Relaxed point defects in GeSe (Fm-3m)

Each is one defect in a periodic cell, named by the atoms that it adds and removes. Nearby atoms may have rearranged, and its site needn't be the most stable one. Unless it was free, the lattice is the bulk crystal's, which may come from another functional.

One Se vacancy (Ge27Se26, charge +2), relaxed in r2SCAN:
53
Lattice="-8.429 0 8.429 0 8.429 8.429 -8.429 8.429 0" pbc="T T T"
Ge -8.311 8.387 0.105
Se -2.811 2.835 2.632
Se -5.733 5.71 2.695
Se -8.553 8.446 2.701
Ge -8.339 5.647 2.945
Ge -5.488 8.27 2.933
Ge -11.101 8.354 2.903
Ge -5.41 2.774 2.998
Ge -8.519 11.2 2.987
Se -8.556 5.652 5.508
Se -2.927 5.673 5.499
Se -11.355 8.436 5.502
Se -5.739 8.401 5.513
Se -8.612 11.263 5.505
Se -5.79 2.832 5.611
Ge -11.127 5.641 5.72
Ge -13.943 8.352 5.747
Ge -8.34 8.355 5.738
Ge -2.701 8.367 5.718
Ge -11.135 11.198 5.715
Ge -8.404 2.776 5.765
Ge -5.506 5.677 5.757
Ge -5.535 11.206 5.76
Se -11.347 11.263 8.239
Se -8.575 2.838 8.28
Se -11.348 5.65 8.3
Se -5.73 5.645 8.309
Se -14.153 8.447 8.303
Se -2.919 8.445 8.297
Se -8.54 8.455 8.315
Ge -13.86 11.201 8.33
Se -5.713 11.25 8.313
Se -8.543 14.087 8.312
Ge -11.081 2.774 8.444
Ge -13.902 5.644 8.509
Ge -8.304 5.603 8.541
Ge -11.108 8.356 8.504
Ge -5.48 8.35 8.505
Ge -8.301 11.188 8.549
Ge -11.104 14.091 8.504
Se -8.549 5.647 11.125
Se -11.342 8.4 11.117
Se -5.739 8.354 11.119
Se -8.543 11.251 11.142
Se -11.34 14.137 11.116
Ge -11.092 5.678 11.341
Ge -11.094 11.206 11.31
Ge -8.344 8.35 11.368
Ge -13.896 14.206 11.38
Se -8.558 8.446 13.936
Se -11.4 11.264 13.887
Se -14.169 14.136 13.945
Ge -16.769 14.092 14.171

One Se vacancy (Ge27Se26, charge -2), relaxed in r2SCAN:
53
Lattice="-8.429 0 8.429 0 8.429 8.429 -8.429 8.429 0" pbc="T T T"
Ge -2.728 2.75 0.121
Ge -5.489 5.485 0.106
Ge -8.266 8.342 0.149
Se -2.952 2.856 2.702
Se -5.742 5.468 2.683
Se -8.484 8.396 2.708
Ge -5.547 2.905 2.873
Ge -8.316 5.492 2.933
Ge -2.743 5.582 2.925
Ge -11.122 8.384 2.894
Se -5.728 2.861 5.474
Se -8.561 5.592 5.523
Se -2.928 5.591 5.501
Se -11.355 8.398 5.5
Se -5.707 8.417 5.474
Se -8.543 11.214 5.517
Ge -8.299 2.746 5.688
Ge -11.1 5.574 5.747
Ge -5.494 5.579 5.673
Ge -13.951 8.381 5.729
Ge -8.242 8.396 5.721
Ge -2.69 8.354 5.731
Ge -11.127 11.121 5.72
Ge -8.329 13.97 5.728
Se -5.711 5.557 8.228
Se -8.555 2.813 8.299
Se -11.334 5.589 8.296
Se -8.526 8.42 8.332
Se -2.905 8.39 8.293
Se -11.339 11.213 8.311
Se -5.742 11.215 8.291
Se -8.551 14.032 8.302
Ge -5.517 8.289 8.374
Se -14.146 8.397 8.374
Ge -11.118 13.965 8.516
Ge -8.283 5.499 8.563
Ge -11.121 8.394 8.605
Ge -8.272 11.147 8.574
Ge -13.914 11.184 8.627
Se -8.62 5.56 11.145
Se -5.734 7.957 11.115
Se -11.364 8.414 11.149
Se -8.561 11.216 11.118
Se -11.303 14.055 11.129
Ge -14.124 11.513 11.157
Ge -8.483 8.295 11.329
Ge -11.347 11.075 11.394
Ge -16.653 11.181 11.359
Ge -13.751 13.976 11.528
Se -8.568 8.392 13.949
Ge -13.878 11.069 13.923
Se -11.325 11.186 13.957
Se -14.157 14.057 13.985

One Ge vacancy (Ge26Se27, charge -2), relaxed in r2SCAN:
53
Lattice="-8.429 0 8.429 0 8.429 8.429 -8.429 8.429 0" pbc="T T T"
Se -2.703 2.78 2.932
Se -5.508 5.591 2.915
Se -8.333 8.409 2.926
Ge -2.934 2.792 5.502
Ge -5.759 5.653 5.505
Ge -5.762 11.24 5.502
Ge -8.53 8.45 5.559
Se -5.493 2.778 5.723
Se -8.301 5.559 5.74
Se -2.68 5.613 5.744
Se -11.114 8.405 5.736
Se -5.479 8.398 5.7
Se -8.3 11.218 5.74
Ge -5.786 2.813 8.313
Ge -8.538 5.58 8.327
Ge -2.915 5.742 8.312
Ge -11.304 8.45 8.337
Ge -2.916 11.176 8.307
Ge -8.543 11.289 8.324
Ge -5.688 8.444 8.355
Se -5.501 5.602 8.539
Se -13.933 8.409 8.521
Se -8.313 8.405 8.545
Se -2.727 8.406 8.519
Se -5.491 11.233 8.545
Se -8.302 2.83 8.556
Se -11.117 5.564 8.555
Se -11.118 11.218 8.557
Se -8.309 13.992 8.55
Ge -2.924 8.448 11.038
Ge -8.552 2.814 11.081
Ge -11.361 5.656 11.105
Ge -5.755 5.665 11.109
Ge -14.209 8.457 11.09
Ge -11.362 11.239 11.101
Ge -5.755 11.269 11.112
Ge -8.551 14.095 11.089
Ge -8.512 8.446 11.175
Se -5.548 8.394 11.307
Se -13.936 11.204 11.345
Se -8.318 5.6 11.359
Se -11.153 8.399 11.375
Se -8.312 11.233 11.371
Se -11.131 14.026 11.36
Ge -11.351 8.449 13.942
Ge -5.824 8.445 13.944
Ge -11.362 14.111 13.933
Ge -8.553 5.742 13.952
Ge -8.559 11.176 13.951
Se -8.335 8.403 14.137
Se -11.109 11.197 14.17
Se -13.923 14.027 14.153
Ge -14.207 14.093 16.74

One interstitial Se atom (Ge27Se28, charge -2), loosely relaxed in r2SCAN:
55
Lattice="-8.429 0 8.429 0 8.429 8.429 -8.429 8.429 0" pbc="T T T"
Ge -5.741 5.753 0.018
Ge -2.892 5.541 2.672
Ge -8.412 5.743 2.685
Ge -5.752 8.4 2.677
Ge -5.588 2.779 2.845
Se -2.777 2.874 2.879
Se -5.451 5.447 2.961
Se -8.323 8.335 2.951
Ge -2.911 2.814 5.511
Ge -5.76 5.546 5.539
Ge -0.159 5.569 5.512
Ge -8.589 8.43 5.519
Se -5.542 2.895 5.638
Se -8.341 5.567 5.749
Se -2.695 5.603 5.723
Se -11.153 8.504 5.702
Se -5.516 8.676 5.73
Se -8.446 11.197 5.719
Ge -5.782 11.322 5.932
Ge -8.582 5.62 8.281
Ge -2.918 5.58 8.269
Ge -11.342 8.441 8.274
Ge -5.729 8.557 8.325
Ge -8.558 11.261 8.318
Ge -5.772 2.813 8.359
Se -11.144 11.196 8.428
Ge -2.855 11.18 8.444
Se -8.386 2.851 8.47
Se -5.484 5.477 8.491
Se -11.106 5.56 8.508
Se -13.898 8.332 8.535
Se -2.677 8.42 8.539
Se -8.31 14.102 8.54
Se -8.299 8.482 8.555
Se -5.48 11.147 8.672
Se -14.425 10.82 10.837
Ge -8.479 2.811 11.086
Ge -5.797 5.679 11.058
Ge -2.895 8.467 11.128
Ge -8.543 8.552 11.134
Ge -10.959 11.33 11.108
Se -10.9 14.309 11.198
Se -11.126 8.645 11.345
Se -8.343 5.473 11.376
Se -5.469 8.378 11.381
Se -8.194 11.148 11.366
Se -12.852 12.313 12.475
Ge -11.531 13.961 13.789
Ge -11.355 8.549 13.943
Ge -5.728 8.475 13.971
Ge -8.404 11.174 13.996
Se -8.31 8.429 14.177
Se -10.887 11.033 14.382
Se -14.094 14.343 14.385
Ge -8.553 8.488 16.737

One interstitial Ge atom (Ge28Se27, charge +4), relaxed in r2SCAN:
55
Lattice="-8.429 0 8.429 0 8.429 8.429 -8.429 8.429 0" pbc="T T T"
Ge -2.659 2.716 0.114
Ge -8.286 8.35 0.142
Se -2.868 2.84 2.684
Se -8.486 8.384 2.722
Se -5.639 5.603 2.8
Ge -2.798 5.543 2.893
Ge -8.328 5.669 2.92
Ge -11.061 8.334 2.886
Ge -5.43 2.95 2.993
Ge -8.283 11.183 2.982
Se -2.967 5.539 5.457
Se -8.512 5.679 5.501
Se -11.365 8.292 5.491
Se -5.748 2.842 5.558
Ge -5.531 5.543 5.618
Se -5.735 8.399 5.563
Se -8.537 11.299 5.55
Ge -11.115 11.241 5.742
Ge -8.313 2.718 5.768
Ge -11.022 5.72 5.834
Ge -13.967 8.339 5.797
Ge -8.324 8.413 5.757
Ge -8.471 14.022 5.774
Ge -5.508 11.013 5.86
Se -8.527 2.832 8.335
Se -8.532 8.391 8.33
Se -2.882 8.484 8.319
Se -11.311 11.3 8.324
Se -8.548 14.067 8.313
Se -5.758 5.556 8.35
Se -11.359 5.679 8.351
Se -14.14 8.387 8.382
Se -5.733 11.182 8.406
Ge -11.088 14.012 8.386
Ge -8.389 5.471 8.463
Ge -13.934 5.662 8.535
Ge -11.099 8.408 8.533
Ge -5.45 8.515 8.483
Ge -8.307 11.036 8.551
Ge -13.874 11.179 8.569
Ge -6.077 6.052 10.777
Se -11.02 14.078 10.87
Se -8.507 5.545 11.101
Se -11.3 8.397 11.126
Se -5.762 8.456 11.104
Se -8.457 11.175 11.127
Se -14.098 11.197 11.19
Ge -10.994 11.017 11.344
Ge -13.864 8.47 11.42
Ge -8.371 8.52 11.404
Ge -12.918 13.371 12.373
Se -8.541 8.484 13.98
Se -11.329 11.126 13.957
Ge -11.106 8.481 14.178
Se -14.416 14.085 14.282

One interstitial Ge atom (Ge28Se27, charge +2), relaxed in r2SCAN:
55
Lattice="-8.429 0 8.429 0 8.429 8.429 -8.429 8.429 0" pbc="T T T"
Ge -5.772 8.341 2.663
Ge -2.917 5.539 2.812
Se -2.696 2.898 2.921
Se -8.327 8.393 2.907
Se -5.467 5.424 2.953
Ge -5.784 11.041 5.408
Ge -2.931 2.949 5.503
Ge -5.624 5.531 5.515
Ge -8.493 8.439 5.502
Ge -2.937 8.432 5.503
Se -2.776 5.562 5.647
Se -5.502 2.89 5.728
Se -8.343 5.597 5.742
Se -5.532 8.448 5.737
Se -8.317 11.198 5.719
Se -11.104 8.332 5.753
Ge -10.895 5.852 5.968
Ge -5.763 2.852 8.296
Ge -5.746 8.533 8.33
Ge -8.549 11.235 8.315
Ge -2.935 11.161 8.331
Ge -8.497 5.646 8.366
Ge -2.894 5.627 8.355
Ge -11.364 8.445 8.373
Ge -5.773 14.145 8.398
Se -8.325 2.839 8.533
Se -11.12 5.601 8.515
Se -5.489 5.594 8.522
Se -13.949 8.39 8.528
Se -2.712 8.409 8.493
Se -8.315 8.454 8.541
Se -11.14 11.204 8.545
Se -5.525 11.198 8.526
Se -8.355 14.077 8.505
Ge -5.866 5.735 10.996
Ge -8.566 2.854 11.101
Ge -2.901 8.421 11.084
Ge -8.529 8.533 11.118
Ge -11.475 11.032 11.082
Ge -5.773 11.226 11.096
Ge -8.447 14.151 11.092
Se -10.955 14.297 11.051
Se -11.118 8.441 11.322
Se -14.043 10.857 11.251
Se -8.334 11.193 11.333
Se -8.331 5.589 11.37
Se -5.503 8.211 11.352
Ge -12.519 13.14 12.705
Ge -8.523 11.154 13.93
Ge -8.492 5.619 13.971
Ge -5.781 8.392 13.97
Se -8.362 8.405 14.147
Se -11.043 10.997 14.234
Se -14.219 14.26 14.313
Ge -8.563 8.466 16.729

One interstitial Ge atom (Ge28Se27, charge +3, atomic moments summing to 0.7 μB), relaxed in r2SCAN:
55
Lattice="-8.429 0 8.429 0 8.429 8.429 -8.429 8.429 0" pbc="T T T"
Ge -2.667 2.777 0.126
Ge -8.286 8.402 0.14
Se -2.904 2.876 2.701
Se -8.492 8.41 2.724
Se -5.641 5.565 2.79
Ge -5.479 2.912 2.943
Ge -2.812 5.52 2.9
Ge -8.351 5.611 2.906
Ge -11.071 8.371 2.886
Ge -8.33 11.12 2.948
Se -5.73 2.879 5.524
Se -2.966 5.477 5.463
Se -8.518 5.65 5.499
Se -11.363 8.244 5.497
Se -8.516 11.264 5.529
Ge -5.524 5.522 5.609
Se -5.738 8.449 5.558
Ge -8.322 8.49 5.748
Ge -8.3 2.781 5.758
Ge -11.007 5.725 5.846
Ge -13.969 8.379 5.784
Ge -2.661 8.397 5.763
Ge -5.446 11.018 5.825
Ge -11.095 11.234 5.76
Ge -8.435 14.105 5.778
Se -8.534 2.872 8.328
Se -11.361 5.652 8.342
Se -8.534 8.469 8.327
Se -2.901 8.458 8.331
Se -11.331 11.266 8.347
Se -8.515 14.122 8.345
Se -5.754 5.6 8.364
Se -14.137 8.411 8.372
Se -5.725 11.206 8.364
Ge -11.079 14.099 8.426
Ge -8.375 5.54 8.482
Ge -13.948 5.606 8.507
Ge -11.108 8.486 8.534
Ge -5.478 8.463 8.48
Ge -13.908 11.116 8.53
Ge -8.31 11.104 8.546
Ge -6.011 5.942 10.849
Se -11.036 14.22 10.93
Se -8.496 5.591 11.107
Se -11.304 8.446 11.123
Se -5.751 8.381 11.111
Se -14.194 11.058 11.099
Se -8.495 11.201 11.137
Ge -13.9 8.437 11.382
Ge -8.374 8.464 11.377
Ge -11.028 11.017 11.398
Ge -12.838 13.182 12.467
Se -8.53 8.46 13.961
Se -11.27 10.968 14.011
Se -14.364 14.232 14.26

One interstitial Ge atom (Ge28Se27, charge +1, atomic moments summing to 0.6 μB), relaxed in r2SCAN:
55
Lattice="-8.429 0 8.429 0 8.429 8.429 -8.429 8.429 0" pbc="T T T"
Ge -5.769 8.331 2.665
Ge -2.891 5.525 2.82
Se -2.69 2.856 2.918
Se -8.322 8.406 2.905
Se -5.446 5.421 2.974
Ge -5.738 11.076 5.371
Ge -2.935 2.914 5.498
Ge -5.621 5.531 5.538
Ge -0.089 5.598 5.531
Ge -2.925 8.429 5.507
Ge -8.482 8.458 5.5
Se -2.783 5.542 5.646
Se -5.508 2.864 5.738
Se -8.355 5.599 5.722
Se -5.514 8.463 5.728
Se -8.317 11.197 5.719
Se -11.103 8.352 5.754
Ge -10.91 5.859 5.952
Ge -5.755 2.834 8.305
Ge -8.519 5.648 8.344
Ge -5.747 8.531 8.318
Ge -2.932 11.142 8.337
Ge -8.553 11.235 8.312
Ge -2.892 5.602 8.356
Ge -11.362 8.458 8.381
Ge -5.775 14.128 8.42
Se -8.324 2.814 8.526
Se -11.131 5.603 8.504
Se -5.488 5.593 8.513
Se -13.946 8.401 8.535
Se -2.699 8.415 8.491
Se -8.314 8.453 8.536
Se -11.135 11.191 8.534
Se -5.52 11.188 8.524
Se -8.353 14.072 8.5
Ge -5.864 5.772 10.995
Se -10.949 14.27 11.038
Ge -8.559 2.834 11.106
Ge -2.882 8.409 11.073
Ge -8.54 8.535 11.113
Ge -11.482 11.077 11.119
Ge -5.743 11.225 11.119
Ge -8.443 14.123 11.083
Se -14.045 10.841 11.24
Se -5.503 8.255 11.345
Se -11.127 8.46 11.334
Se -8.319 11.187 11.338
Se -8.343 5.591 11.366
Ge -12.592 13.207 12.73
Ge -8.518 11.136 13.923
Ge -5.789 8.421 13.976
Se -8.365 8.422 14.157
Se -11.043 10.99 14.232
Se -14.268 14.289 14.335
Ge -8.564 8.475 16.726

Se in place of one Ge atom (Ge26Se28, charge +2), relaxed in r2SCAN:
54
Lattice="-8.429 0 8.429 0 8.429 8.429 -8.429 8.429 0" pbc="T T T"
Ge -5.489 5.55 0.094
Se -2.927 2.856 2.674
Se -5.741 5.65 2.684
Se -8.649 8.456 2.764
Ge -5.51 2.863 2.908
Ge -8.325 5.555 2.93
Ge -2.708 5.571 2.926
Ge -11.235 8.389 2.916
Se -11.426 8.434 5.436
Se -5.756 2.854 5.498
Se -8.547 5.632 5.493
Se -2.931 5.629 5.493
Se -5.714 8.463 5.459
Se -8.552 11.248 5.494
Ge -13.938 8.388 5.597
Ge -8.309 2.82 5.74
Ge -11.118 5.573 5.727
Ge -5.49 5.566 5.708
Ge -8.256 8.41 5.695
Ge -11.121 11.223 5.727
Ge -8.316 13.994 5.739
Ge -2.631 8.399 5.783
Se -14.102 8.453 8.2
Se -8.515 2.997 8.344
Se -11.364 5.628 8.312
Se -5.769 5.63 8.318
Se -8.608 8.44 8.259
Se -11.367 11.252 8.309
Se -5.758 11.27 8.315
Se -8.522 13.866 8.337
Se -2.908 8.438 8.351
Ge -11.108 2.827 8.543
Ge -8.306 5.607 8.546
Ge -5.451 8.409 8.523
Ge -13.913 11.282 8.53
Ge -11.111 13.995 8.535
Ge -11.144 8.413 8.588
Ge -8.292 11.235 8.559
Se -16.458 8.423 8.782
Se -8.539 5.637 11.089
Se -11.393 8.465 11.142
Se -5.76 8.466 11.087
Se -14.166 11.274 11.117
Se -8.542 11.269 11.099
Se -11.36 14.076 11.096
Ge -13.945 13.974 11.332
Ge -13.918 8.422 11.359
Ge -8.323 8.406 11.386
Ge -11.14 11.223 11.357
Ge -16.75 11.269 11.366
Se -8.508 8.44 13.942
Se -11.359 11.247 13.923
Se -14.19 14.075 13.924
Ge -13.914 11.224 14.133

Se in place of one Ge atom (Ge26Se28, charge +1, atomic moments summing to 0.7 μB), relaxed in r2SCAN:
54
Lattice="-8.429 0 8.429 0 8.429 8.429 -8.429 8.429 0" pbc="T T T"
Ge -5.503 5.549 0.089
Se -2.938 2.866 2.687
Se -5.746 5.649 2.681
Se -8.647 8.467 2.779
Ge -5.504 2.863 2.912
Ge -8.33 5.552 2.916
Ge -2.703 5.569 2.927
Ge -11.229 8.372 2.908
Se -11.42 8.436 5.44
Se -5.742 2.866 5.486
Se -8.551 5.628 5.487
Se -2.928 5.638 5.498
Se -5.703 8.471 5.465
Se -8.553 11.248 5.484
Ge -13.941 8.371 5.608
Ge -8.307 2.835 5.742
Ge -11.128 5.55 5.719
Ge -5.491 5.565 5.715
Ge -8.259 8.399 5.717
Ge -11.13 11.213 5.717
Ge -8.319 13.969 5.742
Ge -2.616 8.384 5.8
Se -14.075 8.468 8.203
Se -8.546 3.047 8.314
Se -11.371 5.626 8.307
Se -5.741 5.649 8.297
Se -8.612 8.436 8.253
Se -11.373 11.247 8.305
Se -5.736 11.281 8.302
Se -8.553 13.834 8.309
Se -2.908 8.439 8.35
Ge -11.108 2.838 8.542
Ge -8.308 5.612 8.541
Ge -5.452 8.395 8.519
Ge -13.927 11.271 8.522
Ge -8.305 11.251 8.542
Ge -11.108 13.966 8.53
Ge -11.128 8.401 8.587
Se -16.426 8.443 8.825
Se -8.559 5.652 11.115
Se -5.762 8.466 11.088
Se -14.175 11.278 11.11
Se -8.555 11.279 11.118
Se -11.371 14.073 11.115
Se -11.388 8.471 11.151
Ge -13.941 13.98 11.335
Ge -13.914 8.426 11.365
Ge -8.326 8.398 11.389
Ge -11.131 11.219 11.358
Ge -16.755 11.266 11.351
Se -8.505 8.442 13.945
Se -11.356 11.248 13.929
Se -14.172 14.073 13.913
Ge -13.917 11.219 14.145

Ge in place of one Se atom (Ge28Se26, charge -2), relaxed in r2SCAN:
54
Lattice="-8.429 0 8.429 0 8.429 8.429 -8.429 8.429 0" pbc="T T T"
Ge -2.951 5.609 2.707
Se -2.678 2.792 2.939
Se -5.484 5.556 2.94
Se -8.311 8.427 2.932
Ge -2.928 2.831 5.502
Ge -5.724 5.61 5.483
Ge -8.542 8.495 5.474
Se -5.479 2.792 5.74
Se -8.311 5.598 5.74
Se -2.687 5.596 5.734
Se -11.116 8.416 5.731
Se -5.497 8.411 5.741
Se -8.309 11.222 5.737
Ge -8.56 5.646 8.297
Ge -2.954 5.612 8.314
Ge -11.385 8.492 8.316
Ge -5.734 8.488 8.323
Ge -8.534 11.26 8.323
Ge -2.948 11.262 8.33
Ge -5.733 14.045 8.324
Se -8.339 2.79 8.518
Ge -5.781 2.834 8.482
Se -11.107 5.598 8.536
Se -5.489 5.575 8.538
Se -13.917 8.425 8.542
Se -2.678 8.408 8.538
Se -11.108 11.223 8.537
Se -8.298 8.416 8.552
Se -5.494 11.215 8.559
Se -8.298 14.016 8.555
Ge -8.393 2.835 11.082
Ge -5.748 5.388 11.113
Ge -8.538 8.489 11.125
Ge -2.951 8.504 11.144
Ge -14.165 8.664 11.126
Ge -11.479 11.267 11.137
Ge -8.54 14.044 11.126
Ge -5.671 11.242 11.19
Ge -14.001 11.233 11.283
Se -8.313 5.574 11.358
Se -11.108 8.413 11.352
Se -5.478 8.459 11.372
Se -8.292 11.217 11.352
Se -11.107 14.024 11.353
Ge -14.155 11.266 13.808
Ge -8.547 5.611 13.908
Ge -11.365 8.476 13.922
Ge -5.715 8.503 13.91
Ge -8.528 11.264 13.915
Ge -11.37 14.058 13.916
Se -8.31 8.408 14.169
Se -11.122 11.225 14.157
Se -13.926 14.023 14.169
Ge -8.561 8.456 16.726

Ge in place of one Se atom (Ge28Se26, charge -1, atomic moments summing to 0.6 μB), relaxed in r2SCAN:
54
Lattice="-8.429 0 8.429 0 8.429 8.429 -8.429 8.429 0" pbc="T T T"
Se -2.693 2.75 2.941
Se -5.49 5.634 2.931
Se -8.292 8.479 2.91
Ge -2.929 2.794 5.501
Ge -5.728 5.658 5.485
Ge -2.946 8.411 5.483
Ge -8.528 8.498 5.493
Se -5.477 2.744 5.728
Se -8.303 5.617 5.735
Se -2.681 5.593 5.74
Se -5.502 8.348 5.738
Se -11.103 8.405 5.747
Se -8.288 11.241 5.725
Ge -8.559 5.639 8.301
Ge -2.947 5.657 8.322
Ge -5.735 8.393 8.322
Ge -11.367 8.496 8.331
Ge -8.53 11.239 8.33
Ge -5.743 13.969 8.337
Se -8.342 2.714 8.511
Ge -5.779 2.722 8.466
Se -11.115 5.619 8.546
Se -8.308 8.352 8.543
Se -8.306 13.964 8.546
Se -5.492 5.665 8.555
Se -2.695 8.423 8.559
Se -13.938 8.479 8.561
Se -11.124 11.244 8.562
Se -5.502 11.278 8.563
Ge -8.401 2.724 11.083
Ge -5.745 5.516 11.113
Ge -11.374 5.658 11.129
Ge -8.54 8.394 11.126
Ge -2.959 8.52 11.148
Ge -14.185 8.722 11.104
Ge -11.47 11.311 11.121
Ge -8.525 13.968 11.117
Ge -5.691 11.311 11.169
Se -11.111 8.35 11.347
Ge -13.998 11.317 11.284
Se -8.291 11.277 11.348
Se -8.298 5.665 11.358
Se -5.497 8.505 11.352
Se -11.112 13.955 11.352
Ge -14.165 11.308 13.817
Ge -8.537 5.661 13.911
Ge -5.71 8.515 13.898
Ge -8.526 11.287 13.922
Ge -11.356 14.006 13.933
Se -8.289 8.42 14.154
Se -11.109 11.214 14.168
Se -13.927 13.954 14.17
Ge -8.563 8.44 16.724
Ge -11.367 11.283 16.762

P in place of one Se atom (Ge27PSe26, charge -1), relaxed in r2SCAN:
54
Lattice="-8.429 0 8.429 0 8.429 8.429 -8.429 8.429 0" pbc="T T T"
Ge -2.949 5.625 2.704
Se -2.665 2.791 2.934
Se -5.487 5.58 2.937
Se -8.288 8.439 2.927
Ge -2.922 2.833 5.51
Ge -5.728 5.625 5.483
Ge -8.539 8.49 5.483
Se -8.302 5.589 5.735
Se -2.681 5.59 5.741
Se -11.11 8.419 5.74
Se -5.491 8.412 5.734
Se -8.294 11.217 5.727
Se -5.487 2.79 5.757
Ge -8.557 5.636 8.302
Ge -2.946 5.624 8.317
Ge -11.378 8.489 8.321
Ge -5.738 8.484 8.316
Ge -8.55 11.259 8.308
Ge -2.949 11.265 8.321
Ge -5.742 14.045 8.314
Ge -5.747 2.829 8.39
Se -8.314 2.786 8.533
Se -11.114 5.59 8.546
Se -2.684 8.408 8.549
Se -5.492 5.57 8.555
Se -13.921 8.439 8.563
Se -8.3 8.418 8.55
Se -11.122 11.218 8.554
Se -5.505 11.222 8.558
Se -8.301 14.01 8.551
Ge -8.475 2.83 11.114
Ge -5.743 5.406 11.116
Ge -8.546 8.486 11.123
Ge -2.949 8.478 11.14
Ge -14.159 8.691 11.128
Ge -8.547 14.043 11.118
Ge -11.525 11.264 11.159
Ge -5.692 11.252 11.167
P -13.968 11.243 11.313
Se -8.293 11.223 11.346
Se -8.296 5.571 11.355
Se -11.114 8.413 11.358
Se -5.482 8.418 11.37
Se -11.115 14.017 11.358
Ge -14.132 11.265 13.764
Ge -8.541 5.625 13.916
Ge -11.358 8.459 13.93
Ge -5.722 8.477 13.911
Ge -8.54 11.266 13.912
Ge -11.362 14.074 13.925
Se -8.299 8.408 14.165
Se -11.125 11.221 14.152
Se -13.919 14.017 14.162
Ge -8.554 8.464 16.732

Cl in place of one Se atom (ClGe27Se26, charge +1), loosely relaxed in r2SCAN:
54
Lattice="-8.429 0 8.429 0 8.429 8.429 -8.429 8.429 0" pbc="T T T"
Ge -0.135 2.839 2.71
Ge -5.747 8.261 2.683
Se -2.704 2.792 2.907
Se -5.498 5.621 2.921
Se -8.311 8.368 2.925
Ge -2.948 2.854 5.485
Ge -5.754 5.666 5.528
Ge -8.561 8.422 5.515
Ge -5.773 11.277 5.646
Se -5.509 2.791 5.718
Se -8.309 5.603 5.737
Se -2.689 5.595 5.736
Se -11.114 8.399 5.737
Se -5.497 8.414 5.725
Se -8.323 11.216 5.75
Ge -5.723 2.842 8.283
Ge -8.543 5.657 8.312
Ge -2.92 5.666 8.301
Ge -11.346 8.425 8.3
Ge -5.75 8.411 8.292
Ge -8.55 11.274 8.313
Se -11.115 5.601 8.538
Se -5.492 5.627 8.547
Se -13.923 8.37 8.539
Se -8.307 8.391 8.542
Se -2.689 8.407 8.541
Se -11.106 11.215 8.531
Se -5.485 11.212 8.499
Se -8.307 14.034 8.543
Se -8.289 2.784 8.559
Ge -11.333 5.67 11.111
Ge -5.733 5.795 11.123
Ge -8.568 8.415 11.114
Ge -2.909 8.438 11.106
Ge -11.22 11.272 11.091
Ge -5.802 11.264 11.07
Ge -8.567 14.094 11.116
Se -5.501 8.423 11.346
Se -8.304 5.629 11.352
Se -11.125 8.413 11.351
Se -8.349 11.212 11.365
Se -11.127 14.031 11.351
Cl -13.815 11.228 11.45
Ge -8.557 5.669 13.944
Ge -5.757 8.444 13.949
Ge -11.362 8.46 13.924
Ge -11.36 14.081 13.927
Ge -8.567 11.271 13.961
Se -8.309 8.409 14.164
Se -11.102 11.21 14.18
Se -13.925 14.031 14.153
Ge -8.544 8.444 16.742
Ge -11.325 11.269 16.72
Ge -14.176 14.098 16.72

One Ge vacancy (Ge31Se32), relaxed in r2SCAN:
63
Lattice="0 11.2387 0 -11.2387 0 0 0 0 11.2387" pbc="T T T"
Se -8.38 0 0
Ge -5.619 0 0
Se -2.859 0 0
Ge -8.495 2.744 0
Ge -2.744 2.744 0
Se -5.619 2.814 0
Se 0 2.859 0
Se -8.425 5.619 0
Ge -5.619 5.619 0
Se -2.814 5.619 0
Ge 0 5.619 0
Se -5.619 8.425 0
Se 0 8.38 0
Ge -8.495 8.495 0
Ge -2.744 8.495 0
Ge -8.495 0 2.744
Ge -2.744 0 2.744
Ge 0 2.744 2.744
Ge 0 8.495 2.744
Se -5.619 0 2.814
Se -8.435 2.804 2.804
Ge -5.619 2.789 2.789
Se -2.804 2.804 2.804
Ge -8.45 5.619 2.789
Se -5.619 5.619 2.81
Ge -2.789 5.619 2.789
Se 0 5.619 2.814
Se -8.435 8.435 2.804
Ge -5.619 8.45 2.789
Se -2.804 8.435 2.804
Se 0 0 2.859
Se -8.425 0 5.619
Ge -5.619 0 5.619
Se -2.814 0 5.619
Ge 0 0 5.619
Ge -8.45 2.789 5.619
Se -5.619 2.81 5.619
Ge -2.789 2.789 5.619
Se 0 2.814 5.619
Se -8.429 5.619 5.619
Ge -5.619 5.619 5.619
Se -2.81 5.619 5.619
Ge 0 5.619 5.619
Ge -8.45 8.45 5.619
Se -5.619 8.429 5.619
Ge -2.789 8.45 5.619
Se 0 8.425 5.619
Se -5.619 0 8.425
Se 0 0 8.38
Se -8.435 2.804 8.435
Ge -5.619 2.789 8.45
Se -2.804 2.804 8.435
Ge -8.45 5.619 8.45
Se -5.619 5.619 8.429
Ge -2.789 5.619 8.45
Se 0 5.619 8.425
Se -8.435 8.435 8.435
Ge -5.619 8.45 8.45
Se -2.804 8.435 8.435
Ge -8.495 0 8.495
Ge -2.744 0 8.495
Ge 0 2.744 8.495
Ge 0 8.495 8.495
